Relaxed structures from a DFT study of a Si dangling bond (backed by three Si) near the interface of SiO2 on Si(001) (model 3)

They can include metastable forms and reference structures, such as a clean host or a free molecule. Learned potentials proposed many of the starting structures, and made any amorphous part.

A periodic cell (H5O69Si133, charge -1), relaxed in r2SCAN:
207
Lattice="10.8886 0 0 0 10.8886 0 0.5359 0.1607 30.0152" pbc="T T T"
O 2.821 8.183 0.159
O 8.322 2.701 0.26
Si 7.411 7.298 0.53
Si 1.664 7.099 0.622
Si 3.966 9.283 0.646
Si 1.302 1.289 0.737
Si 4.402 4.086 0.653
Si 9.073 9.016 0.734
Si 7.261 1.554 0.796
Si 9.409 3.798 0.862
Si 2.826 5.402 1.86
Si 8.283 5.575 1.938
Si 5.656 8.151 1.891
Si 2.848 0.02 1.977
Si 0.075 8.2 1.959
Si 5.69 2.765 2.078
Si 8.31 10.813 2.087
Si 10.925 2.617 2.182
Si 4.251 6.771 3.245
Si 4.238 1.376 3.341
Si 1.494 4.076 3.33
Si 1.457 9.55 3.338
Si 7.01 4.177 3.395
Si 9.713 6.768 3.359
Si 6.835 9.54 3.382
Si 9.624 1.251 3.514
Si 2.867 8.147 4.625
Si 2.865 2.73 4.698
Si 0.176 5.434 4.736
Si 5.567 5.465 4.717
Si 8.286 8.156 4.664
Si 5.554 0.032 4.761
Si 8.302 2.733 4.757
Si 0.15 10.838 4.809
Si 1.509 1.364 6.09
Si 6.925 1.389 6.112
Si 4.222 4.092 6.076
Si 9.695 4.072 6.096
Si 1.538 6.809 6.064
Si 6.943 6.82 6.074
Si 4.188 9.513 6.056
Si 9.632 9.481 6.099
Si 8.309 5.438 7.424
Si 2.876 5.454 7.449
Si 0.14 8.138 7.43
Si 5.572 8.18 7.432
Si 2.85 10.875 7.438
Si 8.297 10.89 7.447
Si 0.148 2.71 7.465
Si 5.574 2.745 7.457
Si 4.209 1.367 8.783
Si 9.661 1.352 8.828
Si 1.516 4.076 8.806
Si 6.954 4.092 8.812
Si 4.235 6.814 8.823
Si 9.677 6.78 8.792
Si 1.48 9.517 8.798
Si 6.921 9.543 8.807
Si 8.297 8.147 10.121
Si 2.881 2.721 10.17
Si 8.298 2.725 10.19
Si 11.034 5.418 10.156
Si 5.608 5.452 10.179
Si 2.849 8.178 10.173
Si 5.554 10.925 10.155
Si 11.026 10.87 10.179
Si 1.524 1.349 11.52
Si 6.885 1.392 11.547
Si 4.254 4.083 11.539
Si 9.684 4.081 11.548
Si 1.508 6.766 11.518
Si 6.972 6.811 11.539
Si 9.631 9.489 11.496
Si 4.197 9.582 11.524
Si 10.967 8.081 12.834
Si 5.586 8.217 12.82
Si 8.222 10.837 12.814
Si 11.065 2.702 12.866
Si 2.915 5.445 12.894
Si 8.331 5.447 12.925
Si 5.571 2.768 12.99
Si 2.857 10.919 12.952
Si 9.604 1.307 14.077
Si 1.436 9.43 14.133
Si 1.57 4.05 14.234
Si 4.286 6.886 14.21
Si 9.671 6.786 14.337
Si 6.893 9.52 14.261
Si 4.209 1.406 14.387
Si 6.976 4.154 14.35
Si 10.889 10.744 15.394
Si 8.384 2.67 15.542
Si 2.819 8.17 15.528
Si 11.109 5.385 15.6
Si 5.77 5.753 15.66
Si 8.268 8.188 15.651
Si 5.588 10.898 15.685
Si 3.053 2.969 15.765
O 1.072 0.872 16.113
Si 10.117 3.64 16.793
Si 7.272 1.145 16.936
Si 4.223 4.625 16.875
Si 1.796 6.558 16.9
Si 4.008 9.626 16.897
Si 9.409 9.751 16.915
Si 0.829 2.001 17.249
O 2.344 2.599 17.26
Si 6.916 7.127 17.264
O 3.02 5.604 17.44
O 8.354 10.902 17.452
H 3.101 10.556 17.628
O 6.754 1.987 18.24
O 5.015 4 18.157
H 9.72 4.016 18.163
O 1.079 7.203 18.215
O 9.996 8.991 18.249
Si 5.381 8.53 18.392
O 11.204 1.209 18.566
Si 6.312 3.398 18.896
O 7.558 4.447 18.915
O 9.561 6.429 18.959
Si 10.62 7.668 18.963
Si 7.984 6.015 19.139
O 5.996 9.808 19.251
O 4.771 7.508 19.537
Si 10.923 1.216 20.153
O 5.849 3.118 20.403
O 9.333 1.155 20.515
O 11.044 8.104 20.463
O 0.673 2.579 20.71
O 7.72 6.306 20.731
Si 5.659 10.387 20.733
O 4.676 0.778 20.766
O 0.704 10.749 20.757
O 3.262 2.94 21.032
Si 4.565 7.653 21.145
Si 4.728 2.326 21.249
O 1.598 4.944 21.422
Si 10.939 9.413 21.409
O 7.044 10.872 21.384
O 3.041 7.244 21.493
O 4.921 9.188 21.547
Si 8.602 0.232 21.644
Si 1.792 3.326 21.596
O 9.358 9.689 21.659
O 5.521 6.667 21.985
Si 7.016 6.094 22.185
Si 2.34 6.055 22.339
O 6.985 4.536 22.646
O 5.225 2.495 22.782
O 0.797 9.146 22.806
O 8.759 0.947 23.073
O 1.54 2.809 23.101
O 3.485 5.23 23.13
O 1.352 6.677 23.446
O 7.722 6.947 23.366
Si 6.213 3.479 23.619
H 1.972 3.233 23.851
Si 0.672 8.042 23.98
O 10.025 7.719 24.263
Si 8.105 1.189 24.528
O 7.225 2.548 24.46
O 5.34 4.336 24.678
Si 3.925 5.106 24.674
Si 8.586 7.196 24.717
O 7.195 10.785 24.932
O 2.743 4.205 25.332
O 4.06 6.566 25.334
O 1.364 8.592 25.309
O 9.337 1.416 25.544
O 8.72 5.792 25.523
O 7.961 8.351 25.671
O 5.445 8.817 25.741
Si 6.892 9.541 25.945
H 2.836 10.57 25.866
O 0.77 2.677 26.178
Si 4.553 7.646 26.445
Si 2.148 9.419 26.461
Si 2.048 3.551 26.644
Si 10.169 2.22 26.672
O 9.361 3.594 26.991
Si 8.982 5.176 27.006
O 3.253 8.379 27.074
O 3.147 2.597 27.336
O 5.312 4.139 27.433
O 6.947 10.172 27.437
O 5.408 6.813 27.543
O 1.651 4.753 27.631
O 1.096 9.952 27.564
O 5.396 1.425 27.736
O 10.219 6.011 27.663
O 7.618 5.347 27.842
O 10.364 1.18 27.899
Si 4.596 2.799 28.025
Si 6.039 5.434 28.129
Si 6.162 0.212 28.513
Si 0.584 5.518 28.579
Si 11.032 10.755 28.606
O 9.926 9.741 29.201
O 1.389 6.718 29.298
O 5.096 10.176 29.306
O 7.213 0.922 29.502
O 4.439 3.075 29.612
O 10.885 4.452 29.628
O 5.751 5.329 29.72
H 2.359 2.41 29.775
O 1.001 0.34 29.882

A periodic cell (H5O69Si133, net moment 1 μB), relaxed in r2SCAN:
207
Lattice="10.8886 0 0 0 10.8886 0 0.5359 0.1607 30.0152" pbc="T T T"
O 2.819 8.185 0.148
O 8.328 2.693 0.245
Si 4.408 4.109 0.635
Si 1.668 7.094 0.61
Si 3.94 9.305 0.621
Si 1.3 1.269 0.708
Si 9.144 9.075 0.725
Si 7.258 1.551 0.774
Si 9.442 3.762 0.832
Si 7.475 7.347 0.83
Si 2.823 5.4 1.852
Si 5.579 8.184 1.935
Si 2.84 0.02 1.97
Si 8.332 5.49 1.993
Si 0.094 8.194 1.965
Si 5.681 2.761 2.053
Si 8.308 10.823 2.084
Si 0.06 2.605 2.166
Si 4.236 1.374 3.328
Si 1.498 4.072 3.324
Si 4.227 6.747 3.266
Si 1.461 9.555 3.345
Si 6.987 4.141 3.412
Si 9.725 6.779 3.381
Si 6.853 9.542 3.397
Si 9.643 1.248 3.507
Si 2.858 8.142 4.637
Si 2.866 2.725 4.695
Si 0.177 5.419 4.741
Si 5.565 5.457 4.729
Si 8.287 8.152 4.69
Si 5.544 0.026 4.758
Si 8.306 2.715 4.76
Si 0.153 10.835 4.816
Si 1.512 1.363 6.094
Si 6.926 1.374 6.112
Si 4.217 4.081 6.082
Si 9.691 4.061 6.099
Si 1.531 6.802 6.072
Si 6.939 6.811 6.086
Si 4.185 9.506 6.061
Si 9.638 9.482 6.111
Si 8.307 5.428 7.43
Si 0.139 8.133 7.439
Si 5.567 8.174 7.439
Si 2.849 10.872 7.442
Si 0.149 2.704 7.469
Si 5.573 2.734 7.457
Si 2.872 5.445 7.455
Si 8.296 10.884 7.456
Si 9.66 1.348 8.834
Si 4.208 1.361 8.788
Si 1.513 4.069 8.813
Si 6.952 4.082 8.815
Si 4.229 6.809 8.828
Si 9.675 6.771 8.797
Si 1.481 9.512 8.804
Si 6.918 9.537 8.813
Si 8.294 8.14 10.123
Si 2.879 2.715 10.175
Si 8.297 2.72 10.196
Si 5.604 5.444 10.18
Si 11.032 5.412 10.163
Si 2.848 8.173 10.179
Si 5.553 10.919 10.161
Si 11.024 10.865 10.183
Si 1.522 1.343 11.525
Si 4.252 4.078 11.543
Si 1.506 6.762 11.522
Si 6.969 6.803 11.54
Si 9.629 9.483 11.497
Si 4.196 9.577 11.529
Si 6.883 1.387 11.551
Si 9.682 4.077 11.553
Si 10.965 8.076 12.836
Si 5.585 8.211 12.823
Si 8.22 10.832 12.815
Si 11.064 2.698 12.871
Si 2.913 5.441 12.898
Si 8.328 5.443 12.929
Si 5.57 2.764 12.993
Si 2.856 10.914 12.956
Si 9.601 1.302 14.078
Si 1.434 9.425 14.136
Si 1.568 4.046 14.238
Si 4.284 6.882 14.213
Si 9.669 6.782 14.34
Si 6.892 9.516 14.263
Si 4.208 1.402 14.389
Si 6.974 4.15 14.354
Si 10.888 10.741 15.396
Si 8.383 2.666 15.544
Si 2.818 8.166 15.53
Si 11.107 5.381 15.603
Si 5.768 5.751 15.662
Si 8.27 8.187 15.651
Si 5.587 10.895 15.685
Si 3.052 2.966 15.768
O 1.072 0.875 16.102
Si 10.116 3.635 16.796
Si 7.27 1.143 16.94
Si 4.221 4.622 16.878
Si 1.794 6.556 16.904
Si 4.006 9.625 16.898
Si 9.409 9.75 16.919
Si 0.829 1.995 17.249
O 2.344 2.595 17.261
Si 6.917 7.126 17.262
O 3.017 5.601 17.44
O 8.352 10.899 17.451
H 3.098 10.557 17.622
O 6.752 1.985 18.241
O 5.015 3.997 18.156
H 9.717 4.013 18.165
O 1.078 7.202 18.217
O 9.995 8.988 18.251
Si 5.385 8.533 18.39
O 11.203 1.195 18.559
Si 6.313 3.397 18.897
O 7.558 4.446 18.91
O 9.561 6.427 18.958
Si 10.619 7.666 18.967
Si 7.984 6.013 19.136
O 5.999 9.813 19.246
O 4.777 7.51 19.534
Si 10.921 1.213 20.147
O 5.849 3.123 20.404
O 9.33 1.155 20.507
O 11.039 8.103 20.467
O 0.67 2.58 20.692
O 7.714 6.307 20.727
Si 5.657 10.394 20.727
O 4.673 0.784 20.756
O 0.7 10.75 20.76
O 3.259 2.946 21.027
Si 4.564 7.662 21.139
Si 4.723 2.33 21.243
O 1.593 4.949 21.409
Si 10.932 9.414 21.41
O 7.039 10.879 21.386
O 3.038 7.252 21.48
O 4.916 9.197 21.541
Si 8.599 0.236 21.638
Si 1.784 3.33 21.58
O 9.352 9.692 21.663
O 5.519 6.682 21.989
Si 7.01 6.099 22.178
Si 2.34 6.059 22.32
O 6.975 4.543 22.647
O 5.217 2.497 22.779
O 0.785 9.145 22.811
O 8.76 0.957 23.068
O 1.526 2.818 23.088
O 3.491 5.238 23.11
O 1.363 6.676 23.442
O 7.724 6.948 23.362
Si 6.203 3.483 23.612
H 1.964 3.247 23.83
Si 0.673 8.034 23.975
O 10.034 7.693 24.279
Si 8.104 1.203 24.516
O 7.219 2.557 24.459
O 5.329 4.333 24.679
Si 3.922 5.114 24.652
Si 8.582 7.193 24.711
O 7.198 10.797 24.93
O 2.728 4.226 25.311
O 4.062 6.566 25.332
O 1.363 8.586 25.31
O 9.33 1.436 25.544
O 8.69 5.792 25.535
O 7.965 8.355 25.666
O 5.447 8.822 25.723
H 2.837 10.575 25.844
Si 6.894 9.545 25.924
O 0.761 2.7 26.193
Si 4.556 7.653 26.429
Si 2.156 9.423 26.442
Si 2.053 3.569 26.624
Si 10.158 2.237 26.67
O 9.342 3.605 27.015
Si 8.979 5.192 27.013
O 3.263 8.391 27.069
O 3.168 2.623 27.307
O 5.366 4.144 27.433
O 6.943 10.161 27.429
O 5.418 6.83 27.539
O 1.677 4.769 27.629
O 1.114 9.965 27.559
O 5.402 1.436 27.738
O 10.229 6.023 27.656
O 10.359 1.187 27.896
O 7.649 5.42 27.903
Si 4.61 2.818 28.006
Si 6.054 5.455 28.124
Si 6.165 0.213 28.493
Si 0.596 5.524 28.559
Si 11.03 10.756 28.58
O 9.922 9.72 29.168
O 1.381 6.728 29.296
O 5.099 10.181 29.296
O 7.223 0.904 29.49
O 4.428 3.114 29.591
O 10.896 4.454 29.608
H 2.363 2.351 29.712
O 5.766 5.368 29.724
O 0.952 0.315 29.902

A periodic cell (H5O69Si133, charge +1), relaxed in r2SCAN:
207
Lattice="10.8886 0 0 0 10.8886 0 0.5359 0.1607 30.0152" pbc="T T T"
O 2.812 8.204 0.139
O 8.316 2.728 0.248
Si 4.405 4.131 0.617
Si 1.664 7.106 0.593
Si 3.906 9.349 0.593
Si 1.277 1.278 0.681
Si 9.193 9.143 0.729
Si 7.249 1.573 0.761
Si 9.446 3.777 0.824
Si 7.496 7.428 1.079
Si 2.814 5.408 1.838
Si 5.492 8.193 1.943
Si 2.818 0.042 1.96
Si 5.666 2.768 2.037
Si 8.324 5.479 2.047
Si 0.104 8.202 1.969
Si 8.32 10.861 2.079
Si 0.059 2.615 2.159
Si 4.24 1.367 3.314
Si 1.51 4.065 3.315
Si 4.203 6.727 3.284
Si 1.468 9.561 3.347
Si 6.966 4.116 3.43
Si 9.747 6.797 3.407
Si 6.902 9.513 3.378
Si 9.659 1.257 3.514
Si 2.848 8.139 4.647
Si 2.873 2.713 4.692
Si 0.184 5.397 4.743
Si 5.56 5.45 4.74
Si 8.306 8.143 4.722
Si 5.536 10.886 4.738
Si 8.307 2.704 4.767
Si 0.16 10.832 4.821
Si 6.924 1.347 6.1
Si 1.516 1.361 6.096
Si 4.21 4.072 6.086
Si 9.686 4.055 6.105
Si 1.523 6.796 6.077
Si 6.935 6.803 6.095
Si 4.186 9.493 6.061
Si 9.647 9.489 6.128
Si 8.307 5.421 7.437
Si 0.136 8.126 7.449
Si 5.565 8.166 7.447
Si 2.852 10.87 7.444
Si 0.148 2.699 7.472
Si 5.567 2.715 7.45
Si 2.865 5.439 7.459
Si 8.293 10.879 7.466
Si 4.21 1.35 8.794
Si 9.661 1.343 8.838
Si 1.511 4.062 8.818
Si 6.954 4.063 8.81
Si 4.227 6.799 8.832
Si 9.675 6.762 8.805
Si 1.488 9.502 8.805
Si 6.917 9.528 8.818
Si 8.294 8.131 10.128
Si 2.879 2.708 10.178
Si 8.298 2.712 10.201
Si 5.602 5.428 10.175
Si 11.032 5.404 10.169
Si 2.849 8.164 10.186
Si 5.554 10.91 10.167
Si 11.027 10.857 10.182
Si 1.524 1.334 11.526
Si 4.254 4.068 11.546
Si 1.508 6.753 11.527
Si 6.968 6.79 11.539
Si 9.632 9.473 11.498
Si 4.198 9.567 11.535
Si 6.885 1.378 11.554
Si 9.682 4.068 11.558
Si 10.967 8.069 12.839
Si 5.587 8.2 12.825
Si 8.222 10.822 12.815
Si 11.065 2.689 12.874
Si 2.916 5.432 12.901
Si 8.329 5.436 12.932
Si 5.573 2.757 12.995
Si 2.858 10.907 12.96
Si 9.603 1.291 14.079
Si 1.438 9.415 14.138
Si 1.572 4.037 14.24
Si 4.287 6.872 14.217
Si 9.672 6.774 14.343
Si 6.898 9.504 14.264
Si 4.213 1.394 14.39
Si 6.977 4.141 14.358
Si 10.893 10.733 15.397
Si 8.389 2.659 15.545
Si 2.823 8.159 15.533
Si 11.111 5.374 15.604
Si 5.775 5.745 15.664
Si 8.273 8.178 15.654
Si 5.593 10.887 15.683
Si 3.058 2.958 15.771
O 1.075 0.875 16.093
Si 10.122 3.629 16.798
Si 7.274 1.136 16.942
Si 4.226 4.615 16.882
Si 1.797 6.55 16.91
Si 4.01 9.622 16.896
Si 9.415 9.743 16.924
Si 0.833 1.987 17.248
O 2.349 2.587 17.259
Si 6.921 7.119 17.267
O 3.021 5.594 17.438
O 8.357 10.893 17.448
H 3.098 10.559 17.611
O 6.755 1.98 18.238
O 5.022 3.993 18.156
H 9.717 4.01 18.163
O 1.08 7.195 18.22
O 9.998 8.98 18.252
Si 5.387 8.532 18.39
O 11.204 1.181 18.552
Si 6.318 3.391 18.9
O 7.564 4.439 18.911
O 9.564 6.42 18.961
Si 10.622 7.66 18.973
Si 7.988 6.005 19.141
O 6.003 9.811 19.243
O 4.772 7.509 19.527
Si 10.921 1.209 20.141
O 5.853 3.117 20.406
O 9.329 1.152 20.498
O 11.039 8.101 20.472
O 4.669 0.781 20.748
O 0.669 2.579 20.677
O 7.713 6.303 20.728
Si 5.656 10.394 20.724
O 0.7 10.749 20.76
O 3.258 2.947 21.018
Si 4.558 7.663 21.133
Si 4.719 2.326 21.238
O 1.591 4.949 21.396
Si 10.931 9.415 21.411
O 7.037 10.881 21.384
O 3.03 7.258 21.473
O 4.915 9.196 21.536
Si 8.597 0.238 21.632
Si 1.782 3.33 21.566
O 9.351 9.694 21.665
O 5.51 6.679 21.981
Si 6.999 6.098 22.175
Si 2.333 6.061 22.307
O 6.962 4.544 22.651
O 5.209 2.491 22.777
O 0.78 9.147 22.815
O 8.759 0.966 23.061
O 1.52 2.82 23.076
O 3.487 5.244 23.101
O 1.357 6.671 23.435
O 7.706 6.949 23.364
Si 6.19 3.48 23.608
H 1.961 3.255 23.812
Si 0.666 8.026 23.968
O 10.026 7.683 24.275
Si 8.102 1.213 24.505
O 7.208 2.56 24.461
Si 3.916 5.122 24.641
O 5.311 4.322 24.681
Si 8.573 7.192 24.703
O 7.206 10.802 24.929
O 2.709 4.255 25.308
O 4.072 6.571 25.33
O 1.349 8.569 25.314
O 9.325 1.453 25.541
O 8.676 5.791 25.536
O 7.963 8.352 25.669
O 5.447 8.836 25.722
H 2.826 10.572 25.817
Si 6.899 9.549 25.913
O 0.76 2.707 26.208
Si 4.559 7.663 26.42
Si 2.153 9.42 26.423
Si 2.055 3.579 26.616
Si 10.15 2.249 26.666
O 9.34 3.616 27.035
Si 8.98 5.205 27.01
O 3.264 8.399 27.064
O 3.187 2.64 27.285
O 5.398 4.161 27.435
O 6.949 10.163 27.427
O 5.424 6.85 27.543
O 1.685 4.761 27.65
O 10.238 6.038 27.644
O 1.119 9.973 27.552
O 5.421 1.459 27.737
O 10.343 1.189 27.895
O 7.67 5.464 27.933
Si 4.623 2.84 27.99
Si 6.068 5.48 28.121
Si 6.178 0.228 28.475
Si 0.602 5.542 28.545
Si 11.024 10.758 28.556
O 9.921 9.704 29.153
O 1.38 6.752 29.281
O 5.104 10.204 29.29
O 7.24 0.902 29.487
O 4.42 3.14 29.577
O 10.89 4.501 29.623
H 2.349 2.339 29.67
O 5.781 5.394 29.729
O 0.922 0.308 29.904

A periodic cell (H5O69Si133, charge +1), relaxed in HSE06:
207
Lattice="10.8886 0 0 0 10.8886 0 0.5359 0.1607 30.0152" pbc="T T T"
O 2.826 8.195 0.168
O 8.314 2.728 0.268
Si 4.409 4.146 0.63
Si 1.674 7.1 0.613
Si 3.911 9.346 0.617
Si 1.278 1.262 0.698
Si 7.244 1.577 0.773
Si 9.454 3.764 0.835
Si 9.215 9.165 0.754
Si 7.524 7.439 1.171
Si 2.823 5.416 1.861
Si 2.811 0.029 1.982
Si 5.661 2.771 2.047
Si 0.115 8.205 1.982
Si 5.498 8.203 1.982
Si 8.333 5.451 2.065
Si 8.311 10.869 2.099
Si 0.064 2.611 2.17
Si 4.224 1.379 3.323
Si 1.499 4.078 3.323
Si 4.196 6.737 3.309
Si 6.951 4.12 3.447
Si 9.73 6.815 3.409
Si 6.888 9.544 3.409
Si 1.46 9.564 3.37
Si 9.65 1.27 3.527
Si 2.86 2.728 4.698
Si 0.169 5.41 4.748
Si 2.84 8.146 4.664
Si 8.294 8.162 4.729
Si 8.295 2.713 4.779
Si 5.552 5.459 4.754
Si 0.149 10.845 4.831
Si 5.522 10.907 4.755
Si 1.506 1.375 6.1
Si 6.913 1.363 6.112
Si 4.199 4.082 6.093
Si 9.675 4.067 6.108
Si 1.51 6.805 6.082
Si 6.927 6.815 6.101
Si 4.174 9.506 6.072
Si 9.637 9.501 6.134
Si 8.298 5.435 7.437
Si 11.016 8.138 7.45
Si 5.557 8.181 7.448
Si 2.841 10.882 7.445
Si 0.138 2.712 7.471
Si 5.559 2.73 7.454
Si 2.853 5.447 7.459
Si 8.282 10.89 7.468
Si 4.197 1.366 8.79
Si 9.648 1.359 8.833
Si 1.498 4.076 8.816
Si 6.94 4.082 8.809
Si 4.213 6.814 8.826
Si 9.663 6.778 8.801
Si 1.473 9.518 8.801
Si 6.905 9.543 8.818
Si 8.281 8.146 10.12
Si 2.867 2.722 10.169
Si 8.284 2.728 10.193
Si 5.59 5.445 10.166
Si 11.02 5.421 10.161
Si 2.835 8.181 10.176
Si 5.541 10.927 10.16
Si 11.013 10.872 10.173
Si 1.51 1.349 11.512
Si 6.87 1.396 11.546
Si 4.238 4.085 11.531
Si 9.666 4.087 11.543
Si 1.493 6.771 11.517
Si 6.953 6.809 11.526
Si 9.618 9.492 11.485
Si 4.181 9.585 11.521
Si 11.051 2.707 12.849
Si 10.952 8.089 12.825
Si 5.569 8.217 12.805
Si 8.208 10.837 12.799
Si 2.903 5.45 12.883
Si 8.311 5.453 12.912
Si 2.842 10.923 12.942
Si 5.555 2.775 12.98
Si 9.591 1.313 14.053
Si 1.423 9.438 14.123
Si 1.553 4.054 14.212
Si 4.271 6.891 14.196
Si 6.876 9.521 14.242
Si 6.956 4.164 14.334
Si 9.649 6.795 14.318
Si 4.191 1.411 14.371
Si 10.869 10.753 15.375
Si 8.37 2.678 15.507
Si 2.81 8.177 15.511
Si 11.094 5.394 15.564
Si 5.753 5.764 15.643
Si 8.241 8.189 15.631
Si 3.03 2.974 15.745
Si 5.575 10.904 15.658
O 1.04 0.88 16.101
Si 10.098 3.655 16.752
Si 7.257 1.159 16.904
Si 4.202 4.631 16.85
Si 1.777 6.564 16.874
Si 4 9.636 16.875
Si 9.383 9.757 16.883
Si 0.803 2.016 17.23
O 2.319 2.608 17.227
Si 6.896 7.134 17.252
O 2.998 5.61 17.401
O 8.333 10.912 17.405
H 3.088 10.573 17.584
O 5.005 4.013 18.119
H 9.682 4.053 18.108
O 6.74 2.011 18.193
O 1.048 7.206 18.177
O 9.975 8.991 18.203
Si 5.368 8.549 18.382
O 11.171 1.251 18.553
Si 6.295 3.411 18.868
O 7.538 4.46 18.895
O 9.54 6.446 18.944
Si 10.599 7.681 18.934
Si 7.97 6.021 19.127
O 5.976 9.829 19.233
O 4.763 7.53 19.525
Si 10.898 1.25 20.14
O 5.821 3.126 20.368
O 11.028 8.138 20.422
O 9.312 1.187 20.511
O 4.653 0.795 20.744
O 0.647 2.609 20.697
O 7.705 6.311 20.716
Si 5.64 10.41 20.714
O 0.679 10.781 20.733
O 3.238 2.959 21.016
Si 4.556 7.682 21.129
Si 4.701 2.341 21.218
O 1.584 4.966 21.422
Si 10.915 9.442 21.37
O 7.024 10.895 21.366
O 3.035 7.264 21.473
O 4.903 9.215 21.531
Si 8.581 0.25 21.622
Si 1.77 3.346 21.578
O 9.336 9.71 21.625
O 5.522 6.714 21.98
Si 7.004 6.116 22.167
Si 2.329 6.084 22.317
O 6.948 4.565 22.642
O 5.201 2.515 22.751
O 0.759 9.169 22.774
O 8.741 0.943 23.067
O 1.52 2.828 23.084
O 3.477 5.273 23.119
O 1.352 6.714 23.432
O 7.731 6.949 23.356
Si 6.179 3.494 23.589
H 1.963 3.259 23.818
Si 0.661 8.074 23.947
O 10.028 7.734 24.286
O 7.196 2.567 24.431
Si 8.084 1.221 24.501
O 5.302 4.323 24.673
Si 3.911 5.126 24.651
Si 8.581 7.22 24.7
O 7.182 10.824 24.948
O 2.71 4.252 25.315
O 4.073 6.566 25.35
O 1.357 8.646 25.272
O 9.304 1.478 25.534
O 8.704 5.829 25.546
O 7.945 8.375 25.654
O 5.434 8.84 25.743
Si 6.88 9.564 25.921
H 2.833 10.617 25.872
O 0.752 2.709 26.209
Si 4.542 7.667 26.432
Si 2.144 9.447 26.424
Si 2.04 3.588 26.619
Si 10.139 2.26 26.658
O 9.344 3.636 27.028
Si 8.977 5.223 27.015
O 3.238 8.403 27.053
O 3.163 2.659 27.312
O 5.379 4.165 27.449
O 6.925 10.178 27.435
O 1.652 4.777 27.633
O 5.397 6.854 27.562
O 1.094 9.967 27.555
O 10.214 6.05 27.693
O 5.388 1.466 27.775
O 10.328 1.188 27.878
O 7.648 5.468 27.91
Si 4.6 2.854 28.012
Si 6.052 5.484 28.125
Si 6.164 0.238 28.493
Si 0.592 5.543 28.563
Si 11.007 10.766 28.554
O 9.91 9.717 29.175
O 1.388 6.734 29.31
O 5.112 10.207 29.323
O 7.229 0.917 29.497
O 4.397 3.17 29.593
O 10.899 4.493 29.641
H 2.379 2.32 29.704
O 5.788 5.398 29.735
O 0.904 0.326 29.899
